Relaxed point defects in Sc2Te3 (Fddd)

Each is one defect in a periodic cell, named by the atoms that it adds and removes. Nearby atoms may have rearranged, and its site needn't be the most stable one. Unless it was free, the lattice is the bulk crystal's, which may come from another functional.

One interstitial Y atom (Sc48Te72Y, charge +3), relaxed in r2SCAN+rVV10:
121
Lattice="-8.2549 -5.8307 12.3406 8.2549 -5.8307 12.3406 4.1275 11.6613 12.3406" pbc="T T T"
Sc -1.008 -1.438 3.081
Sc 1.03 1.457 5.117
Te 1.029 -1.464 5.153
Te -1.03 1.452 7.199
Te 3.105 1.462 7.195
Sc 3.078 -1.447 7.253
Sc 1.05 1.447 9.231
Te 1.086 4.383 9.234
Sc -3.117 -4.361 9.253
Sc 1.039 -4.363 9.318
Sc 5.165 -4.367 9.266
Te -3.065 -1.462 9.263
Te 0.993 -1.458 9.273
Te 5.188 -1.459 9.258
Te -5.162 -4.39 11.308
Te -1.046 -4.354 11.335
Te 3.107 -4.371 11.34
Te 7.222 -4.37 11.315
Sc 3.112 -1.437 11.287
Te -1.025 1.441 11.306
Te 3.094 1.473 11.31
Te 3.108 7.278 11.292
Sc -7.225 -4.381 13.403
Sc 1.044 -4.258 13.394
Te -3.092 -1.518 13.364
Te 5.164 -1.452 13.372
Te 1.03 -1.4 13.372
Sc -3.108 1.339 13.359
Sc 5.163 1.462 13.387
Te 1.036 4.378 13.375
Te 5.154 4.384 13.367
Sc 1.134 7.293 13.413
Sc -5.177 -7.282 15.448
Te -5.125 -4.387 15.43
Te -1.053 -4.363 15.424
Te 7.191 -4.373 15.428
Te 3.13 -4.342 15.422
Sc -5.173 -1.5 15.41
Sc -1.031 -1.462 15.449
Sc 7.226 -1.462 15.431
Sc 3.109 -1.423 15.421
Te -1.007 1.442 15.393
Te 3.062 1.469 15.421
Te 7.26 1.455 15.418
Sc 3.116 4.368 15.438
Sc 7.202 4.354 15.413
Sc -1.078 -7.223 15.473
Sc 3.161 -7.201 15.494
Sc -0.985 4.309 15.457
Te 3.142 7.292 15.462
Sc -3.103 1.44 17.409
Sc 5.166 1.454 17.427
Te -3.107 -7.293 17.507
Te 1.043 -7.287 17.472
Te 5.19 -7.279 17.514
Sc 1.038 -4.357 17.474
Te -3.102 -1.468 17.476
Te 5.158 -1.463 17.478
Te 9.296 -1.453 17.476
Te 1.033 -1.443 17.482
Te 1.041 4.374 17.497
Te 5.164 4.375 17.49
Sc 1.112 7.297 17.558
Te -1.035 -4.382 19.535
Te 3.101 -4.363 19.543
Sc 7.233 -1.467 19.544
Te -5.146 1.45 19.497
Te 3.075 1.444 19.515
Te -1.051 1.467 19.494
Te 7.246 1.468 19.517
Te -1.031 7.282 19.539
Sc 3.092 -7.283 19.584
Sc -1.038 -1.472 19.555
Sc 3.109 4.363 19.574
Te 3.126 7.29 19.579
Te 7.191 7.275 19.58
Sc 0.947 1.434 21.518
Sc 5.162 1.45 21.478
Sc 9.366 1.471 21.523
Sc 1.029 -10.205 21.611
Te 0.993 -7.292 21.594
Sc -3.094 -4.374 21.608
Sc 1.025 -4.38 21.581
Sc 5.16 -4.382 21.596
Te -3.131 -1.456 21.584
Te 1.059 -1.456 21.589
Te 5.147 -1.452 21.596
Sc -3.097 1.453 21.563
Te -3.063 4.369 21.588
Te 0.986 4.36 21.579
Te 5.177 4.366 21.619
Te 9.261 4.368 21.601
Sc 3.079 -7.304 23.619
Te -1.026 -4.376 23.649
Te 3.095 -4.376 23.648
Sc -1.045 -1.469 23.609
Sc 7.282 -1.51 23.569
Te 3.032 1.448 23.588
Te -1.046 1.467 23.63
Te 7.284 1.469 23.588
Sc 3.035 4.423 23.586
Sc 11.365 4.381 23.622
Te 1.026 -7.297 25.707
Te 1.024 -1.453 25.713
Te 5.16 -1.536 25.709
Y 5.157 1.458 25.698
Te -3.087 4.359 25.711
Te 1.03 4.369 25.728
Te 9.295 4.368 25.723
Te 5.159 4.452 25.72
Sc 0.928 1.454 25.752
Te 3.057 -4.405 27.731
Sc 3.029 -1.542 27.821
Te 3.055 1.447 27.833
Te -1.079 1.452 27.805
Te 7.263 1.466 27.833
Te 1.003 -1.467 29.847
Te 5.148 -1.466 29.8
Sc 0.95 1.452 29.898
Sc 3.1 -1.447 31.913
Te 3.088 1.465 31.883

One interstitial Y atom (Sc48Te72Y, charge +2, atomic moments summing to 0.6 μB), relaxed in r2SCAN+rVV10:
121
Lattice="-8.2549 -5.8307 12.3406 8.2549 -5.8307 12.3406 4.1275 11.6613 12.3406" pbc="T T T"
Sc -1.007 -1.435 3.08
Sc 1.031 1.459 5.118
Te 1.026 -1.462 5.154
Sc 3.079 -1.448 7.25
Te -1.031 1.452 7.197
Te 3.106 1.464 7.193
Sc 1.049 1.45 9.229
Te 1.084 4.383 9.228
Sc -3.118 -4.359 9.25
Sc 1.042 -4.358 9.315
Sc 5.164 -4.368 9.263
Te -3.066 -1.46 9.261
Te 0.994 -1.455 9.272
Te 5.188 -1.458 9.256
Te -5.163 -4.389 11.309
Te -1.048 -4.354 11.331
Te 3.109 -4.369 11.339
Te 7.22 -4.37 11.316
Sc 3.111 -1.439 11.287
Te -1.025 1.44 11.304
Te 3.093 1.474 11.31
Te 3.107 7.276 11.294
Sc -7.227 -4.38 13.402
Sc 1.04 -4.257 13.393
Te -3.094 -1.52 13.366
Te 5.167 -1.451 13.371
Te 1.029 -1.398 13.374
Sc -3.11 1.342 13.361
Sc 5.162 1.463 13.388
Te 1.036 4.38 13.376
Te 5.153 4.386 13.368
Sc 1.128 7.298 13.413
Sc -5.179 -7.281 15.448
Te -5.128 -4.386 15.426
Te -1.053 -4.361 15.429
Te 7.191 -4.37 15.431
Te 3.128 -4.344 15.42
Sc -5.175 -1.496 15.411
Sc 7.226 -1.459 15.434
Sc 3.11 -1.424 15.42
Te -1.008 1.444 15.395
Te 3.063 1.47 15.422
Te 7.26 1.457 15.418
Sc 3.117 4.371 15.44
Sc 7.204 4.358 15.415
Sc -1.072 -7.227 15.467
Sc 3.16 -7.204 15.491
Sc -1.033 -1.462 15.451
Sc -0.989 4.309 15.457
Te 3.142 7.296 15.463
Sc -3.106 1.444 17.412
Sc 5.167 1.457 17.429
Te -3.11 -7.287 17.502
Te 1.043 -7.287 17.473
Te 5.19 -7.278 17.513
Sc 1.038 -4.357 17.473
Te -3.107 -1.468 17.476
Te 5.156 -1.462 17.479
Te 9.295 -1.45 17.478
Te 1.033 -1.441 17.482
Te 1.041 4.376 17.496
Te 5.166 4.378 17.491
Sc 1.11 7.298 17.556
Te -1.036 -4.385 19.534
Te 3.102 -4.363 19.543
Sc 7.231 -1.466 19.545
Te 3.075 1.447 19.513
Te -5.147 1.45 19.499
Te -1.052 1.465 19.494
Te 7.247 1.467 19.511
Te -1.035 7.282 19.538
Sc 3.092 -7.284 19.583
Sc -1.042 -1.474 19.553
Sc 3.11 4.364 19.572
Te 3.126 7.293 19.576
Te 7.19 7.274 19.578
Sc 0.946 1.436 21.519
Sc 5.163 1.453 21.478
Sc 9.362 1.469 21.526
Sc 1.027 -10.206 21.612
Te 0.993 -7.292 21.594
Sc -3.097 -4.374 21.607
Sc 1.023 -4.38 21.579
Sc 5.161 -4.379 21.596
Te -3.131 -1.455 21.586
Te 1.056 -1.457 21.587
Te 5.147 -1.45 21.598
Sc -3.1 1.454 21.564
Te -3.063 4.371 21.588
Te 0.987 4.362 21.577
Te 5.179 4.37 21.616
Te 9.26 4.369 21.601
Sc 3.079 -7.303 23.62
Te -1.028 -4.376 23.648
Te 3.093 -4.374 23.647
Sc -1.046 -1.468 23.612
Sc 7.281 -1.505 23.573
Te 3.031 1.442 23.587
Te -1.047 1.469 23.633
Te 7.284 1.477 23.59
Sc 3.039 4.421 23.586
Sc 11.364 4.379 23.621
Te 1.023 -7.296 25.706
Te 1.025 -1.452 25.714
Te 5.157 -1.536 25.707
Y 5.155 1.457 25.698
Te -3.088 4.358 25.709
Te 1.03 4.373 25.727
Te 9.296 4.374 25.723
Te 5.163 4.452 25.714
Sc 0.933 1.457 25.753
Te 3.054 -4.404 27.734
Sc 3.032 -1.534 27.821
Te -1.079 1.454 27.805
Te 3.058 1.451 27.839
Te 7.259 1.464 27.835
Te 1.001 -1.466 29.849
Te 5.149 -1.461 29.803
Sc 0.954 1.458 29.896
Sc 3.096 -1.449 31.913
Te 3.09 1.468 31.883

One interstitial Y atom (Sc24Te36Y, charge +3), relaxed in HSE06:
61
Lattice="0 -11.6613 0 0 -5.8307 12.3406 -12.3824 -5.8307 0" pbc="T T T"
Y -7.225 -4.346 1.035
Sc -11.455 -16.001 1.105
Te -11.336 -13.096 1.079
Te -3.098 -13.103 1.078
Te -7.228 -13.04 1.078
Sc -7.22 -10.171 1.05
Te -7.212 -7.303 1.075
Te -11.351 -7.241 1.075
Te -3.109 -7.244 1.079
Sc -2.994 -4.341 1.109
Sc -1.033 -13.09 3.103
Te -9.295 -10.184 3.078
Te -5.149 -10.173 3.081
Sc -1.031 -7.261 3.128
Te -9.31 -16.011 3.167
Sc -9.338 -13.038 3.16
Sc -5.088 -13.033 3.193
Te -1.073 -10.172 3.153
Sc -9.359 -7.318 3.188
Sc -5.102 -7.311 3.166
Te -5.139 -4.341 3.166
Te -0.992 -4.345 3.153
Te -7.21 -13.084 5.142
Sc -7.222 -10.173 5.139
Te -7.239 -7.265 5.145
Te -11.375 -18.907 5.191
Sc -11.406 -16 5.216
Te -11.363 -13.1 5.181
Te -3.072 -13.098 5.198
Te -3.08 -7.248 5.184
Sc -3.04 -4.341 5.215
Te -9.294 -16.004 7.236
Te -5.15 -16.005 7.234
Te -9.308 -10.172 7.21
Te -5.137 -10.177 7.209
Te -1.031 -10.174 7.242
Te -1.033 -4.343 7.24
Sc -9.287 -18.916 7.263
Sc -5.162 -13.094 7.266
Sc -1.026 -7.259 7.289
Sc -11.412 -10.192 9.238
Sc -7.221 -10.178 9.153
Sc -3.036 -10.16 9.243
Te -11.397 -18.928 9.27
Te -7.214 -18.932 9.298
Sc -11.336 -15.995 9.277
Sc -7.226 -16.009 9.277
Sc -3.106 -16.015 9.275
Te -11.314 -13.086 9.3
Te -7.236 -13.083 9.3
Te -3.048 -13.084 9.271
Te -3.124 -7.264 9.289
Sc -9.35 -18.877 11.251
Te -9.277 -15.996 11.34
Te -5.168 -16.023 11.336
Te -1.032 -16.006 11.322
Sc -5.098 -13.14 11.25
Te -9.333 -10.179 11.285
Te -5.115 -10.176 11.289
Te -1.032 -10.179 11.32
Sc -1.035 -7.262 11.307

One interstitial Y atom (Sc24Te36Y, charge +2, atomic moments summing to 0.5 μB), relaxed in HSE06:
61
Lattice="0 -11.6613 0 0 -5.8307 12.3406 -12.3824 -5.8307 0" pbc="T T T"
Y -7.216 -4.34 1.044
Sc -11.444 -16.005 1.102
Te -11.341 -13.099 1.081
Te -3.097 -13.104 1.072
Te -7.229 -13.042 1.069
Sc -7.207 -10.181 1.066
Te -7.233 -7.307 1.057
Te -11.356 -7.246 1.076
Te -3.108 -7.247 1.073
Sc -3.003 -4.345 1.113
Sc -1.039 -13.091 3.107
Te -9.298 -10.181 3.083
Te -5.133 -10.167 3.105
Te -1.065 -10.172 3.149
Sc -5.121 -7.3 3.146
Sc -1.04 -7.26 3.132
Te -9.31 -16.011 3.173
Sc -9.329 -13.037 3.152
Sc -5.108 -13.036 3.174
Sc -9.352 -7.317 3.179
Te -5.135 -4.338 3.176
Te -0.997 -4.345 3.153
Te -7.216 -13.089 5.148
Sc -7.219 -10.176 5.131
Te -7.242 -7.266 5.148
Te -11.369 -18.913 5.185
Sc -11.408 -16.005 5.22
Te -11.36 -13.101 5.176
Te -3.073 -13.092 5.192
Te -3.082 -7.262 5.179
Sc -3.049 -4.351 5.211
Te -9.292 -16.003 7.234
Te -5.152 -16.004 7.239
Te -9.304 -10.172 7.21
Te -5.138 -10.174 7.214
Te -1.027 -10.172 7.245
Te -1.034 -4.332 7.241
Sc -9.287 -18.916 7.268
Sc -5.156 -13.091 7.255
Sc -1.029 -7.245 7.28
Sc -11.407 -10.19 9.243
Sc -7.224 -10.178 9.161
Sc -3.032 -10.158 9.237
Te -11.393 -18.929 9.269
Te -7.212 -18.933 9.301
Sc -11.326 -16.005 9.288
Sc -7.231 -16.01 9.286
Sc -3.102 -16.013 9.274
Te -11.322 -13.09 9.295
Te -7.23 -13.084 9.292
Te -3.056 -13.083 9.275
Te -3.124 -7.263 9.288
Sc -9.339 -18.879 11.268
Te -9.275 -15.987 11.341
Te -5.162 -16.019 11.334
Te -1.032 -16.004 11.325
Sc -5.106 -13.135 11.26
Te -9.334 -10.189 11.283
Te -5.111 -10.169 11.286
Te -1.036 -10.177 11.323
Sc -1.031 -7.259 11.304
